Relaxed surfaces of GeSbTe (P3m1)

Miller indices refer to the conventional cell with roughly a = 4.2 Å, c = 11.4 Å. A slab's termination, or an adsorbate's site, needn't be the most stable one. Unless it was free, the lattice is the bulk crystal's, which may come from another functional.

A (0001) slab (2 Ge, 2 Sb and 2 Te atoms), relaxed in r2SCAN+rVV10 with the first 2 atoms held:
6
Lattice="4.1928 0 0 -2.0964 3.6311 0 0 0 22.8875" pbc="T T F"
Te 2.096 1.21 10.726
Ge 0 0 12.135
Te 0 0 7.127
Ge 0 2.421 8.513
Sb 0 2.421 14.19
Sb 2.096 1.21 15.77

A (11-20) slab (10 Ge, 10 Sb and 10 Te atoms), relaxed in r2SCAN+rVV10:
30
Lattice="7.2622 0 0 0 11.2958 0 0 0 22.6657" pbc="T T F"
Sb 2.465 2.129 7.115
Te 0.1 6.314 7.214
Te 4.949 9.882 7.176
Sb 4.683 3.777 7.301
Ge 7.122 0.003 7.391
Ge 2.287 7.708 7.392
Ge 3.578 0.194 8.954
Ge 6.043 7.786 9.12
Sb 6.12 1.997 9.181
Sb 1.219 3.672 9.198
Te 3.77 6.04 9.18
Te 1.327 9.737 9.203
Ge 7.056 0.013 11.333
Sb 2.463 2.036 11.333
Sb 4.822 3.529 11.333
Te 0.083 6.273 11.333
Ge 2.319 7.58 11.333
Te 4.885 9.967 11.333
Sb 6.12 1.997 13.485
Sb 1.219 3.672 13.467
Te 3.77 6.04 13.486
Ge 6.043 7.786 13.546
Te 1.327 9.737 13.463
Ge 3.578 0.194 13.712
Ge 7.122 0.003 15.274
Ge 2.287 7.708 15.273
Sb 4.683 3.777 15.365
Te 0.1 6.314 15.452
Te 4.949 9.882 15.49
Sb 2.465 2.129 15.55

A (01-13) slab (10 Ge, 10 Sb and 10 Te atoms), relaxed in r2SCAN+rVV10 with the first 10 atoms held:
30
Lattice="4.1928 0 0 -2.0964 15.6927 0 0 0 26.3537" pbc="T T F"
Ge 0 13.954 11.265
Te 2.096 12.099 11.373
Sb 0 9.324 12.367
Sb 2.096 7.348 12.591
Ge 0 5.043 13.132
Te 2.096 3.189 13.239
Ge 0 0.782 13.879
Te 0 14.619 13.986
Sb 2.096 11.844 14.981
Sb 0 9.869 15.204
Sb 2.098 2.235 7.302
Sb 0.001 4.182 7.325
Ge 2.099 15.538 8.072
Te 0.004 13.771 8.287
Ge 2.099 11.191 8.806
Te 0.004 9.431 9.15
Sb 2.098 6.698 9.79
Ge 2.095 2.444 10.085
Sb 0.005 4.77 10.211
Te 0.003 0.696 10.664
Ge 2.094 7.601 15.846
Te 0.001 5.785 16.03
Ge 2.092 3.356 16.261
Te -0.001 1.583 16.569
Sb -0.004 14.573 17.031
Sb 2.095 12.735 17.693
Ge -0.006 10.152 17.967
Te 2.092 8.455 18.5
Ge -0.002 5.718 18.851
Te 2.095 3.977 19.087

A (01-12) slab (10 Ge, 10 Sb and 10 Te atoms), relaxed in r2SCAN+rVV10 with the first 6 atoms held:
30
Lattice="4.1928 0 0 0 13.4289 0 0 0 26.933" pbc="T T F"
Te 0 9.229 13.249
Te 0 0.126 13.345
Sb 0 4.333 13.519
Ge 2.096 11.07 13.504
Ge 2.096 1.966 13.602
Sb 2.096 6.313 13.684
Sb 0 0.07 7.331
Te 0 9.321 7.408
Te 0 4.947 7.465
Sb 2.096 1.99 7.642
Ge 2.096 6.743 7.649
Ge 2.096 11.094 7.648
Ge 0 13.304 10.092
Ge 0 8.972 10.266
Sb 0 4.264 10.425
Te 2.096 7.121 10.378
Te 2.096 11.474 10.394
Sb 2.096 2.277 10.556
Te 2.096 2.32 16.529
Ge 0 4.156 16.488
Te 2.096 11.386 16.468
Ge 0 13.275 16.491
Sb 2.096 6.548 16.633
Sb 0 8.516 16.596
Ge 2.096 1.993 19.294
Te 0 0.215 19.359
Ge 2.096 6.27 19.396
Sb 2.096 10.78 19.374
Te 0 4.531 19.479
Sb 0 8.843 19.486
